Relaxed structures from a DFT study of O on Ge's site at the extrinsic stacking fault on (111) in Ge (Fd-3m)

They can include metastable forms, forms that only their symmetry keeps from distorting, and reference structures, such as a clean host or a free molecule. Many lattices were held, and may come from another functional. Learned potentials proposed many of the starting structures, and made any amorphous part.

A periodic cell with the fault and a point defect at one site (167 Ge and 1 O atoms), relaxed in r2SCAN:
168
Lattice="12.0491 -6.9566 0 0 13.9131 0 0 0 22.9983" pbc="T T T"
Ge 2.084 3.435 0.089
Ge 10.079 -3.494 2.446
Ge 0.03 -0.001 2.448
Ge 4.074 -0.008 2.442
Ge 8.05 -0.01 2.427
Ge 6.058 3.429 2.442
Ge 10.106 3.467 2.419
Ge 0.033 6.934 2.446
Ge 4.033 6.931 2.448
Ge 8.047 6.92 2.45
Ge 2.049 10.441 2.449
Ge 6.067 10.384 2.42
Ge 2.176 3.381 2.605
Ge 6.056 -1.223 3.222
Ge 10.056 -1.167 3.244
Ge 8.104 2.324 3.221
Ge 10.073 5.783 3.25
Ge 4.045 9.255 3.25
Ge 2.054 -1.141 3.256
Ge 0.053 2.318 3.27
Ge 6.033 5.747 3.255
Ge 2.035 5.753 3.27
Ge 8.069 9.239 3.259
Ge 0.051 9.265 3.258
Ge 4.238 2.189 3.553
Ge 11.98 -4.588 5.718
Ge 6.026 -1.151 5.672
Ge 10.001 -1.133 5.699
Ge 2.1 -0.969 5.715
Ge 8.029 2.319 5.671
Ge 5.907 5.625 5.713
Ge 1.933 5.833 5.718
Ge 10.028 5.807 5.706
Ge 7.978 9.234 5.715
Ge 0.012 9.349 5.715
Ge 4.003 9.285 5.706
Ge 5.884 1.245 6.22
O 3.281 2.743 6.19
Ge 4.023 -2.293 6.518
Ge 8.01 -2.325 6.53
Ge 11.984 -2.279 6.54
Ge 10.038 1.189 6.53
Ge 8.016 4.623 6.518
Ge 5.952 8.016 6.525
Ge 1.992 8.147 6.545
Ge 10.007 8.117 6.545
Ge 0.053 11.711 6.527
Ge 2.016 1.447 6.618
Ge 3.774 4.487 6.618
Ge 5.952 1.203 8.803
Ge 10.016 -5.784 9.019
Ge 4.004 -2.308 8.997
Ge 8.005 -2.3 9.004
Ge 12.017 -2.298 9.019
Ge 10.013 1.177 9.003
Ge 8.018 4.646 8.997
Ge 12.036 4.666 9.006
Ge 1.986 8.133 9.019
Ge 5.995 8.116 9.004
Ge 1.991 1.202 9.071
Ge 3.972 4.632 9.071
Ge 1.997 -1.144 9.829
Ge 5.995 -1.101 9.77
Ge 10.01 -1.141 9.836
Ge 7.969 2.317 9.769
Ge 12.023 2.34 9.827
Ge 6.005 5.801 9.828
Ge 10.02 5.809 9.834
Ge 3.997 9.289 9.834
Ge 8.001 9.289 9.827
Ge 12.013 -4.614 9.856
Ge 4.02 2.317 9.865
Ge 1.97 5.817 9.856
Ge 6.013 -1.127 12.246
Ge 8 2.315 12.245
Ge 8.016 -4.628 12.283
Ge 12.029 -4.625 12.306
Ge 2.002 -1.147 12.286
Ge 10.025 -1.149 12.29
Ge 4.014 2.321 12.313
Ge 12.034 2.331 12.283
Ge 1.989 5.81 12.306
Ge 6.012 5.798 12.286
Ge 10.028 5.806 12.287
Ge 4.003 9.284 12.287
Ge 12.039 -6.951 13.115
Ge 6.01 -3.455 13.088
Ge 10.021 -3.467 13.119
Ge 4.01 0.003 13.12
Ge 8.018 0.009 13.107
Ge 12.031 0.012 13.119
Ge 1.997 3.485 13.116
Ge 6.019 3.483 13.119
Ge 10.014 3.48 13.087
Ge 4.007 6.962 13.114
Ge 8.017 6.964 13.109
Ge 1.995 10.445 13.109
Ge 6.023 -3.474 15.575
Ge 10.039 -3.479 15.6
Ge 0.003 -0.001 15.597
Ge 4.021 -0.004 15.598
Ge 8.035 -0.002 15.594
Ge 12.047 0 15.6
Ge 2.009 3.477 15.598
Ge 6.03 3.475 15.598
Ge 10.036 3.475 15.575
Ge 4.018 6.954 15.597
Ge 8.032 6.956 15.592
Ge 2.007 10.434 15.592
Ge 2.014 -1.16 16.421
Ge 6.031 -1.163 16.418
Ge 10.048 -1.164 16.43
Ge 0.002 2.318 16.424
Ge 4.02 2.317 16.419
Ge 8.039 2.315 16.418
Ge 12.047 2.321 16.412
Ge 2.01 5.795 16.424
Ge 6.028 5.793 16.42
Ge 10.042 5.793 16.412
Ge 4.02 9.276 16.413
Ge 8.029 9.275 16.413
Ge 2.025 -1.165 18.881
Ge 6.04 -1.172 18.876
Ge 10.065 -1.176 18.898
Ge 0.013 2.31 18.888
Ge 4.028 2.311 18.879
Ge 8.05 2.309 18.876
Ge 2.021 5.788 18.888
Ge 6.036 5.783 18.881
Ge 10.053 5.789 18.873
Ge 0.01 9.271 18.874
Ge 4.028 9.266 18.873
Ge 8.04 9.265 18.874
Ge 4.033 -2.328 19.701
Ge 8.05 -2.331 19.698
Ge 6.041 1.149 19.687
Ge 10.059 1.149 19.698
Ge 2.024 1.153 19.708
Ge 0.032 4.618 19.738
Ge 4.028 4.626 19.708
Ge 8.048 4.626 19.701
Ge 2.02 8.111 19.698
Ge 6.036 8.101 19.693
Ge 10.05 8.106 19.698
Ge 0.017 11.59 19.693
Ge 6.051 1.143 22.144
Ge 4.044 -2.333 22.163
Ge 8.059 -2.335 22.156
Ge 10.067 1.143 22.156
Ge 2.035 1.151 22.175
Ge 0.058 4.604 22.219
Ge 4.036 4.617 22.175
Ge 8.057 4.618 22.163
Ge 2.029 8.109 22.162
Ge 6.041 8.091 22.152
Ge 10.057 8.1 22.162
Ge 0.028 11.591 22.151
Ge 10.067 -3.495 22.986
Ge 0.023 -0.007 22.984
Ge 4.05 -0.005 22.976
Ge 8.057 -0.015 22.97
Ge 6.045 3.452 22.975
Ge 10.079 3.467 22.965
Ge 0.027 6.942 22.986
Ge 4.033 6.94 22.984
Ge 8.049 6.936 22.984
Ge 2.033 10.431 22.984
Ge 6.053 10.407 22.965

A periodic cell with the fault and a point defect at one site (167 Ge and 1 O atoms), relaxed in r2SCAN:
168
Lattice="12.0491 -6.9566 0 0 13.9131 0 0 0 22.9983" pbc="T T T"
Ge 0.005 0.003 0.197
Ge 10.073 -3.6 2.405
Ge 6.004 -3.467 2.416
Ge 3.894 0.034 2.404
Ge 8.033 0 2.42
Ge 1.977 3.354 2.404
Ge 6.046 3.49 2.416
Ge 10.13 3.566 2.406
Ge 0.001 6.932 2.416
Ge 4.017 6.956 2.42
Ge 8.154 6.989 2.406
Ge 1.92 10.522 2.405
Ge 8.015 -4.627 3.247
Ge 10.061 -1.233 3.235
Ge 5.95 -1.14 3.234
Ge 4.035 2.329 3.248
Ge 8.087 2.372 3.235
Ge 1.989 5.722 3.234
Ge 6.099 5.816 3.235
Ge 0.001 9.254 3.247
Ge 3.963 9.328 3.235
Ge -0.001 2.04 3.288
Ge 10.278 5.933 3.295
O 12.04 6.951 3.278
Ge 1.767 12.891 3.288
Ge 8.035 -4.639 5.705
Ge 6.014 -1.155 5.691
Ge 10.04 -1.171 5.692
Ge 1.979 -1.144 5.736
Ge -0.001 2.285 5.736
Ge 4.014 2.317 5.706
Ge 8.042 2.323 5.692
Ge 2.008 5.785 5.691
Ge 6.033 5.802 5.692
Ge 10.067 5.811 5.741
Ge 0 9.277 5.705
Ge 4.006 9.28 5.692
Ge 4.01 -2.316 6.512
Ge 8.027 -2.319 6.518
Ge 6.028 1.164 6.519
Ge 10.045 1.154 6.518
Ge 0 4.629 6.512
Ge 4.022 4.637 6.519
Ge 8.037 4.64 6.514
Ge 2.006 8.11 6.518
Ge 6.022 8.121 6.518
Ge 10.035 -5.794 6.569
Ge 2.015 1.163 6.569
Ge 0 11.586 6.569
Ge 10.037 -5.795 9.04
Ge 4.011 -2.316 8.999
Ge 8.029 -2.317 9
Ge 2.013 1.161 9.04
Ge 6.028 1.161 9
Ge 10.042 1.155 9
Ge 0 4.63 8.999
Ge 4.021 4.639 9
Ge 8.039 4.64 9
Ge 2.008 8.111 9
Ge 6.022 8.118 9
Ge 0.001 11.589 9.04
Ge 8.023 -4.633 9.835
Ge 2.011 -1.162 9.846
Ge 6.022 -1.158 9.823
Ge 10.039 -1.163 9.823
Ge 0 2.321 9.846
Ge 4.025 2.323 9.834
Ge 8.035 2.318 9.823
Ge 2.008 5.793 9.823
Ge 6.026 5.799 9.823
Ge 10.038 5.795 9.845
Ge 0 9.263 9.835
Ge 4.013 9.275 9.823
Ge 8.028 -4.634 12.287
Ge 2.013 -1.161 12.296
Ge 6.025 -1.158 12.279
Ge 10.043 -1.16 12.278
Ge 0.002 2.323 12.296
Ge 4.024 2.323 12.287
Ge 8.036 2.319 12.278
Ge 2.01 5.796 12.279
Ge 6.027 5.798 12.279
Ge 10.04 5.795 12.296
Ge 0.002 9.268 12.287
Ge 4.017 9.276 12.278
Ge 6.02 -3.475 13.107
Ge 10.037 -3.476 13.108
Ge 0.001 0 13.109
Ge 4.022 0.002 13.108
Ge 8.034 0 13.102
Ge 2.014 3.48 13.108
Ge 6.031 3.481 13.106
Ge 10.042 3.473 13.108
Ge 0.001 6.95 13.107
Ge 4.017 6.956 13.102
Ge 8.029 6.959 13.108
Ge 2.009 10.429 13.108
Ge 6.021 -3.476 15.587
Ge 10.037 -3.476 15.587
Ge 0.001 0 15.587
Ge 4.021 0.003 15.587
Ge 8.033 0 15.586
Ge 2.013 3.48 15.587
Ge 6.031 3.481 15.586
Ge 10.042 3.473 15.587
Ge 0.001 6.951 15.587
Ge 4.017 6.956 15.586
Ge 8.03 6.959 15.587
Ge 2.009 10.429 15.587
Ge 8.03 -4.635 16.41
Ge 2.014 -1.162 16.4
Ge 6.027 -1.159 16.413
Ge 10.041 -1.158 16.413
Ge 0.002 2.324 16.4
Ge 4.024 2.322 16.409
Ge 8.035 2.318 16.413
Ge 2.011 5.798 16.413
Ge 6.025 5.798 16.413
Ge 10.039 5.795 16.401
Ge 0.002 9.27 16.41
Ge 4.018 9.274 16.413
Ge 8.036 -4.638 18.869
Ge 2.009 -1.16 18.854
Ge 6.026 -1.161 18.874
Ge 10.043 -1.158 18.875
Ge 0.001 2.318 18.853
Ge 4.016 2.318 18.867
Ge 8.032 2.319 18.875
Ge 2.008 5.798 18.874
Ge 6.025 5.795 18.875
Ge 10.042 5.797 18.854
Ge 0.002 9.277 18.869
Ge 4.019 9.275 18.874
Ge 10.049 -5.801 19.673
Ge 4.014 -2.317 19.688
Ge 8.036 -2.321 19.691
Ge 2.005 1.157 19.669
Ge 6.023 1.159 19.691
Ge 10.044 1.163 19.692
Ge 0.001 4.633 19.688
Ge 4.016 4.635 19.691
Ge 8.038 4.64 19.689
Ge 2.009 8.119 19.691
Ge 6.03 8.116 19.691
Ge 0.002 11.602 19.673
Ge 10.123 -5.844 22.125
Ge 1.929 1.113 22.12
Ge 0.001 11.688 22.126
Ge 4.005 -2.312 22.151
Ge 8.042 -2.326 22.155
Ge 6.014 1.156 22.155
Ge 10.046 1.171 22.155
Ge 0.001 4.624 22.151
Ge 4.009 4.63 22.155
Ge 8.045 4.644 22.151
Ge 2.007 8.127 22.155
Ge 6.038 8.113 22.155
Ge 10.047 -3.525 22.94
Ge 3.974 0.02 22.939
Ge 2.005 3.431 22.939
Ge 10.081 3.507 22.941
Ge 8.078 6.976 22.94
Ge 1.972 10.462 22.94
Ge 6.019 -3.474 22.956
Ge 8.035 0.001 22.96
Ge 6.032 3.482 22.956
Ge 0.002 6.949 22.956
Ge 4.019 6.957 22.96

A periodic cell with the fault and a point defect at one site (167 Ge and 1 O atoms), relaxed in r2SCAN:
168
Lattice="12.0491 -6.9566 0 0 13.9131 0 0 0 22.9983" pbc="T T T"
Ge 10.039 3.486 0.04
Ge 8.038 6.951 0.04
Ge 0.129 0.078 0.226
O 0.682 0.402 2.143
Ge 10.064 -3.6 2.421
Ge 4.016 0.026 2.412
Ge 8.03 -0.043 2.442
Ge 12.027 -0.005 2.441
Ge 2.034 3.468 2.411
Ge 6.033 3.482 2.444
Ge 3.979 6.976 2.441
Ge 6.01 10.417 2.441
Ge 1.915 10.515 2.421
Ge 9.992 3.541 2.497
Ge 8.065 6.881 2.497
Ge 1.87 -0.967 3.111
Ge 0.101 2.107 3.107
Ge 11.991 2.327 3.249
Ge 10.221 5.898 3.196
Ge 8.012 9.219 3.248
Ge 5.999 -1.183 3.258
Ge 10.053 -1.239 3.257
Ge 4.032 2.327 3.252
Ge 8.028 2.291 3.268
Ge 1.977 5.787 3.258
Ge 6 5.805 3.268
Ge 3.954 9.325 3.257
Ge 12.029 -4.756 5.627
Ge 9.967 5.753 5.641
Ge 1.896 12.793 5.629
Ge 5.985 -1.177 5.711
Ge 10.01 -1.185 5.709
Ge 4.001 2.309 5.713
Ge 8.004 2.293 5.722
Ge 12.028 2.317 5.707
Ge 1.974 5.77 5.711
Ge 5.989 5.783 5.721
Ge 3.98 9.26 5.709
Ge 8.021 9.257 5.707
Ge 12.014 -2.393 6.463
Ge 7.998 -2.341 6.534
Ge 5.999 1.138 6.544
Ge 10.027 1.143 6.531
Ge 1.994 1.15 6.545
Ge 3.986 4.625 6.544
Ge 7.992 4.613 6.541
Ge 11.979 4.642 6.52
Ge 1.972 8.096 6.535
Ge 6.005 8.11 6.531
Ge 10.011 8.052 6.519
Ge 3.937 11.599 6.464
Ge 12.025 -2.363 8.972
Ge 8.006 -2.332 9.015
Ge 1.986 1.146 9.024
Ge 6.002 1.144 9.024
Ge 10.023 1.141 9.014
Ge 3.993 4.625 9.024
Ge 8.003 4.619 9.018
Ge 12.024 4.63 9.004
Ge 1.984 8.098 9.016
Ge 6.001 8.108 9.014
Ge 10.023 8.097 9.003
Ge 3.967 11.594 8.973
Ge 12.024 -4.66 9.842
Ge 5.987 -1.181 9.827
Ge 10.027 -1.183 9.824
Ge 3.995 2.305 9.845
Ge 8.014 2.301 9.844
Ge 12.028 2.31 9.833
Ge 1.972 5.774 9.827
Ge 6.001 5.788 9.844
Ge 10.014 5.781 9.836
Ge 3.99 9.273 9.824
Ge 8.016 9.26 9.832
Ge 1.977 12.741 9.842
Ge 12.035 -4.648 12.299
Ge 6.004 -1.176 12.29
Ge 10.035 -1.172 12.287
Ge 4.002 2.31 12.301
Ge 8.023 2.308 12.299
Ge 12.036 2.314 12.291
Ge 1.984 5.786 12.29
Ge 6.011 5.792 12.298
Ge 10.027 5.788 12.293
Ge 4.003 9.275 12.287
Ge 8.023 9.265 12.291
Ge 1.994 12.745 12.299
Ge 10.028 -3.488 13.122
Ge 4.001 -0.01 13.124
Ge 8.02 -0.016 13.106
Ge 12.034 -0.001 13.126
Ge 1.993 3.469 13.124
Ge 6.012 3.47 13.119
Ge 10.031 3.472 13.124
Ge 8.023 6.949 13.123
Ge 12.033 6.946 13.12
Ge 3.997 6.951 13.105
Ge 1.995 10.427 13.123
Ge 6.017 10.42 13.126
Ge 10.039 -3.481 15.607
Ge 4.01 -0.006 15.608
Ge 8.029 -0.006 15.592
Ge 12.043 0.01 15.615
Ge 2 3.474 15.608
Ge 6.021 3.475 15.602
Ge 10.041 3.48 15.608
Ge 4.01 6.955 15.592
Ge 8.035 6.954 15.608
Ge 12.044 6.953 15.604
Ge 2.006 10.432 15.608
Ge 6.031 10.423 15.614
Ge 12.043 -4.644 16.435
Ge 6.024 -1.164 16.422
Ge 10.038 -1.158 16.428
Ge 4.013 2.316 16.429
Ge 8.033 2.315 16.419
Ge 2.005 5.798 16.422
Ge 6.023 5.798 16.419
Ge 10.043 5.797 16.44
Ge 4.017 9.271 16.428
Ge 2.001 12.75 16.435
Ge -0.001 9.291 16.457
Ge 8.047 9.265 16.456
Ge 8.065 -4.649 18.93
Ge 2.01 -1.157 18.9
Ge 6.032 -1.16 18.881
Ge 10.047 -1.15 18.888
Ge 0.004 2.318 18.9
Ge 4.025 2.323 18.891
Ge 8.043 2.324 18.878
Ge 2.012 5.803 18.881
Ge 6.035 5.802 18.878
Ge 10.049 5.801 18.906
Ge 0.006 9.308 18.931
Ge 4.028 9.275 18.888
Ge 4.025 -2.317 19.702
Ge 8.042 -2.315 19.706
Ge 2.012 1.161 19.709
Ge 6.039 1.162 19.695
Ge 10.048 1.17 19.715
Ge 0.007 4.643 19.702
Ge 4.027 4.649 19.695
Ge 8.038 4.64 19.71
Ge 2.016 8.122 19.706
Ge 6.038 8.116 19.714
Ge 10.086 -5.82 19.787
Ge 0.003 11.644 19.788
Ge 4.025 -2.312 22.16
Ge 8.035 -2.309 22.162
Ge 2.057 1.188 22.174
Ge 6.059 1.174 22.152
Ge 10.057 1.179 22.173
Ge 0.011 4.642 22.16
Ge 8.053 4.649 22.17
Ge 4.047 4.661 22.151
Ge 2.018 8.113 22.162
Ge 6.049 8.12 22.173
Ge 10.088 -5.815 22.291
Ge 0.008 11.645 22.293
Ge 6.03 -3.473 22.982
Ge 10.044 -3.466 22.976
Ge 4.058 0.015 22.962
Ge 8.053 0.006 22.984
Ge 2.043 3.507 22.962
Ge 6.043 3.489 22.982
Ge 0.008 6.958 22.982
Ge 4.032 6.971 22.984
Ge 2.02 10.431 22.976

A periodic cell with the fault and a point defect at one site (167 Ge and 1 O atoms), relaxed in r2SCAN:
168
Lattice="12.0491 -6.9566 0 0 13.9131 0 0 0 22.9983" pbc="T T T"
Ge 10.064 -3.505 0.023
Ge 2.013 3.453 0.01
Ge 10.064 3.487 0.009
Ge 8.067 6.948 0.023
Ge 0.246 13.769 0.097
O 0.658 13.523 1.893
Ge 5.987 -3.457 2.437
Ge 4.054 0.036 2.388
Ge 12.03 0.009 2.439
Ge 8.054 0.052 2.438
Ge 6.007 3.492 2.439
Ge 3.978 6.915 2.437
Ge 1.995 10.385 2.386
Ge 10.012 -3.479 2.475
Ge 1.857 3.336 2.469
Ge 10.089 3.68 2.467
Ge 8.02 6.982 2.476
Ge 1.978 -1.143 2.959
Ge 3.975 2.333 3.246
Ge 12.016 2.349 3.246
Ge 11.847 -4.901 3.284
Ge 7.976 -4.606 3.259
Ge 6.028 -1.13 3.252
Ge 10.031 -1.146 3.276
Ge 8.063 2.41 3.255
Ge 1.946 5.726 3.257
Ge 6.006 5.8 3.274
Ge 10.172 6.105 3.279
Ge 3.987 9.255 3.252
Ge 1.882 -1.085 5.527
Ge 8.011 -4.623 5.719
Ge 11.987 -4.62 5.717
Ge 5.99 -1.139 5.703
Ge 10.003 -1.134 5.727
Ge 3.983 2.328 5.705
Ge 12.027 2.346 5.705
Ge 8.012 2.35 5.709
Ge 1.974 5.801 5.711
Ge 5.985 5.821 5.725
Ge 9.995 5.844 5.714
Ge 3.981 9.297 5.703
Ge 3.916 -2.26 6.429
Ge 7.993 -2.305 6.542
Ge 12.01 -2.293 6.539
Ge 1.957 1.18 6.51
Ge 5.999 1.18 6.527
Ge 10.018 1.191 6.539
Ge 3.983 4.645 6.539
Ge 7.992 4.664 6.538
Ge 12.006 4.676 6.51
Ge 1.979 8.131 6.528
Ge 5.995 8.148 6.54
Ge 10.006 -5.775 6.596
Ge 3.969 -2.29 8.947
Ge 8.008 -2.306 9.02
Ge 12.027 -2.31 9.02
Ge 1.984 1.162 8.998
Ge 6.011 1.173 9.01
Ge 10.026 1.173 9.018
Ge 3.999 4.645 9.019
Ge 8.015 4.654 9.019
Ge 12.035 4.659 8.998
Ge 1.99 8.123 9.011
Ge 6.002 8.132 9.019
Ge 10.013 -5.78 9.057
Ge 12.035 -4.629 9.846
Ge 5.988 -1.155 9.816
Ge 1.986 -1.147 9.837
Ge 10.019 -1.149 9.843
Ge 3.995 2.322 9.829
Ge 8.018 2.331 9.84
Ge 12.035 2.337 9.829
Ge 1.99 5.805 9.84
Ge 6.005 5.811 9.842
Ge 10.026 5.805 9.846
Ge 3.995 9.305 9.815
Ge 8.005 -4.622 9.857
Ge 8.024 -4.632 12.308
Ge 2.003 -1.155 12.294
Ge 6.01 -1.163 12.282
Ge 10.034 -1.158 12.297
Ge -0.001 2.323 12.3
Ge 4.01 2.32 12.288
Ge 8.03 2.324 12.295
Ge 12.046 2.326 12.288
Ge 2.003 5.799 12.295
Ge 6.021 5.805 12.297
Ge 10.037 5.798 12.3
Ge 4.013 9.291 12.281
Ge 12.045 -6.954 13.119
Ge 6.021 -3.476 13.133
Ge 10.037 -3.478 13.127
Ge 4.012 0.002 13.115
Ge 8.022 0 13.108
Ge 12.044 0.004 13.113
Ge 2.006 3.478 13.122
Ge 6.019 3.482 13.113
Ge 10.04 3.481 13.122
Ge 4.011 6.967 13.107
Ge 8.031 6.96 13.127
Ge 2.005 10.438 13.115
Ge 6.046 -3.491 15.621
Ge 10.051 -3.484 15.611
Ge 0.007 -0.005 15.601
Ge 4.028 -0.008 15.597
Ge 8.04 -0.005 15.593
Ge 2.016 3.467 15.604
Ge 6.034 3.476 15.596
Ge 10.054 3.477 15.603
Ge 0.007 6.949 15.595
Ge 4.024 6.953 15.593
Ge 8.042 6.951 15.611
Ge 2.021 10.428 15.596
Ge 2.02 -1.165 16.416
Ge 6.039 -1.167 16.424
Ge 10.049 -1.162 16.427
Ge 0.008 2.309 16.436
Ge 4.031 2.311 16.42
Ge 8.047 2.315 16.415
Ge 2.018 5.787 16.415
Ge 6.031 5.792 16.428
Ge 10.054 5.796 16.436
Ge 0.014 9.268 16.419
Ge 4.03 9.268 16.424
Ge 8.062 -4.654 16.466
Ge 6.05 -1.176 18.882
Ge 10.057 -1.166 18.891
Ge 0.016 2.302 18.9
Ge 4.044 2.304 18.878
Ge 8.06 2.315 18.873
Ge 2.023 5.773 18.873
Ge 6.037 5.784 18.891
Ge 10.061 5.79 18.9
Ge 8.09 9.241 18.945
Ge 0.025 9.257 18.877
Ge 4.042 9.259 18.882
Ge 2.029 12.74 18.873
Ge 4.037 -2.332 19.691
Ge 8.057 -2.335 19.715
Ge 2.033 1.145 19.689
Ge 6.061 1.149 19.685
Ge 10.064 1.158 19.709
Ge 0.015 4.625 19.708
Ge 4.028 4.618 19.709
Ge 8.051 4.63 19.708
Ge 2.034 8.089 19.684
Ge 6.05 8.102 19.715
Ge 0.023 11.579 19.687
Ge 10.114 -5.84 19.821
Ge 4.038 -2.333 22.147
Ge 2.091 1.156 22.144
Ge 6.094 1.153 22.137
Ge 2.047 8.057 22.136
Ge 0.042 11.521 22.142
Ge 8.063 -2.345 22.175
Ge 10.076 1.161 22.174
Ge 0.011 4.612 22.17
Ge 4.03 4.605 22.174
Ge 8.058 4.639 22.17
Ge 6.061 8.1 22.174
Ge 10.17 -5.873 22.338
Ge 4.096 0.001 22.939
Ge 2.046 10.364 22.938
Ge 6.039 -3.487 22.979
Ge 8.08 -0.014 22.981
Ge 6.053 3.466 22.979
Ge 0.025 6.937 22.979
Ge 4.051 6.922 22.98

A periodic cell with the fault and a point defect at one site (167 Ge and 1 O atoms), relaxed in r2SCAN:
168
Lattice="12.0491 -6.9566 0 0 13.9131 0 0 0 22.9983" pbc="T T T"
Ge -0.001 0.278 0.269
Ge 10.045 -3.484 2.388
Ge 3.807 -0.021 2.44
Ge 7.968 -0.025 2.433
Ge 10.052 3.396 2.437
Ge 2.007 3.472 2.387
Ge 6.024 3.462 2.432
Ge 0.002 6.908 2.426
Ge 4.085 6.931 2.432
Ge 8.243 6.935 2.441
Ge 1.998 10.354 2.437
Ge 6.027 10.417 2.432
Ge 0.002 2.146 2.919
O 0.001 13.108 2.992
Ge 8.06 -4.649 3.238
Ge 5.903 -1.172 3.242
Ge 10.018 -1.178 3.243
Ge 3.992 2.308 3.238
Ge 2.035 5.779 3.242
Ge 6.149 5.785 3.245
Ge 8.017 2.29 3.264
Ge 10.294 5.656 3.349
Ge 0.001 9.2 3.26
Ge 4.032 9.246 3.264
Ge 1.756 12.615 3.349
Ge 0 2.208 5.485
Ge 6.01 -1.184 5.7
Ge 10.04 -1.195 5.694
Ge 4.007 2.291 5.697
Ge 8.029 2.283 5.719
Ge 2.011 5.761 5.694
Ge 6.039 5.773 5.702
Ge 0 9.243 5.72
Ge 4.02 9.24 5.718
Ge 8.043 9.248 5.697
Ge 10.06 5.752 5.779
Ge 1.99 12.709 5.78
Ge 0.002 4.548 6.429
Ge 8.027 -2.345 6.519
Ge 1.985 1.142 6.503
Ge 6.013 1.133 6.532
Ge 10.045 1.126 6.537
Ge 4.024 4.612 6.52
Ge 8.029 4.603 6.543
Ge 2.006 8.082 6.537
Ge 6.038 8.091 6.533
Ge 10.067 8.098 6.504
Ge 4.022 11.559 6.543
Ge 0.001 11.544 6.608
Ge 0.001 4.595 8.944
Ge 8.029 -2.331 9.004
Ge 1.995 1.149 8.993
Ge 6.02 1.144 9.013
Ge 10.042 1.138 9.016
Ge 4.022 4.626 9.004
Ge 8.036 4.619 9.022
Ge 2.008 8.095 9.016
Ge 6.03 8.101 9.013
Ge 10.055 8.105 8.994
Ge 4.014 11.576 9.022
Ge 0.001 11.562 9.068
Ge 6.022 -1.174 9.838
Ge 10.052 -1.187 9.814
Ge 0 2.305 9.837
Ge 4.009 2.305 9.824
Ge 8.032 2.299 9.84
Ge 1.997 5.77 9.813
Ge 6.027 5.783 9.838
Ge 10.039 5.789 9.842
Ge 4.017 9.256 9.839
Ge 8.04 9.262 9.824
Ge 2.01 12.745 9.842
Ge 0 9.244 9.859
Ge 8.037 -4.64 12.283
Ge 2.013 -1.158 12.296
Ge 6.025 -1.163 12.292
Ge 10.053 -1.166 12.278
Ge 0.002 2.318 12.292
Ge 4.014 2.317 12.283
Ge 8.036 2.313 12.295
Ge 2 5.791 12.278
Ge 6.027 5.794 12.293
Ge 10.039 5.798 12.296
Ge 0.001 9.266 12.309
Ge 4.016 9.271 12.294
Ge 10.041 -3.479 13.112
Ge 0 -0.001 13.115
Ge 4.017 0.002 13.118
Ge 8.039 -0.007 13.107
Ge 2.009 3.478 13.113
Ge 6.024 3.474 13.112
Ge 10.042 3.478 13.122
Ge 0.001 6.955 13.131
Ge 4.012 6.95 13.106
Ge 8.033 6.959 13.119
Ge 2.008 10.435 13.122
Ge 6.026 10.431 13.112
Ge 6.024 -3.466 15.594
Ge 10.041 -3.461 15.592
Ge 0 0.013 15.597
Ge 4.013 0.017 15.6
Ge 8.035 0.011 15.591
Ge 2.009 3.496 15.593
Ge 6.027 3.491 15.594
Ge 10.041 3.493 15.607
Ge 0 6.983 15.618
Ge 4.016 6.969 15.591
Ge 8.037 6.974 15.6
Ge 2.009 10.45 15.607
Ge 8.036 -4.619 16.422
Ge 2.007 -1.142 16.431
Ge 6.023 -1.143 16.413
Ge 10.042 -1.141 16.421
Ge 0.002 2.337 16.41
Ge 4.016 2.338 16.423
Ge 8.032 2.33 16.423
Ge 2.01 5.816 16.421
Ge 6.029 5.815 16.413
Ge 10.045 5.814 16.431
Ge 4.019 9.288 16.423
Ge 0.001 9.313 16.46
Ge 8.035 -4.604 18.882
Ge 2.003 -1.13 18.896
Ge 6.013 -1.13 18.871
Ge 10.042 -1.128 18.878
Ge 8.029 2.342 18.886
Ge 0 2.351 18.865
Ge 4.015 2.353 18.883
Ge 2.008 5.829 18.878
Ge 6.036 5.826 18.871
Ge 10.047 5.827 18.897
Ge 0.001 9.344 18.941
Ge 4.022 9.298 18.885
Ge 10.052 -5.763 19.692
Ge 4.013 -2.294 19.705
Ge 8.024 -2.279 19.684
Ge 1.999 1.193 19.692
Ge 6.015 1.185 19.704
Ge 10.042 1.191 19.706
Ge 0.001 4.668 19.691
Ge 4.027 4.678 19.685
Ge 8.038 4.662 19.705
Ge 2.01 8.148 19.706
Ge 6.036 8.142 19.704
Ge 0.001 11.685 19.809
Ge 8.008 -2.251 22.137
Ge 0 4.661 22.147
Ge 4.042 4.705 22.137
Ge 10.06 -5.737 22.155
Ge 4.003 -2.288 22.167
Ge 1.985 1.219 22.154
Ge 5.997 1.194 22.168
Ge 10.048 1.204 22.164
Ge 8.046 4.668 22.167
Ge 2.003 8.159 22.164
Ge 6.053 8.152 22.168
Ge 0 11.797 22.328
Ge 9.999 -3.415 22.937
Ge 2.051 3.541 22.936
Ge 6.022 -3.44 22.972
Ge 3.975 0.034 22.978
Ge 8.018 0.055 22.975
Ge 6.028 3.515 22.972
Ge 10.067 3.529 22.988
Ge 0.001 6.977 22.967
Ge 4.034 7.012 22.975
Ge 8.075 6.99 22.979
Ge 1.983 10.484 22.988
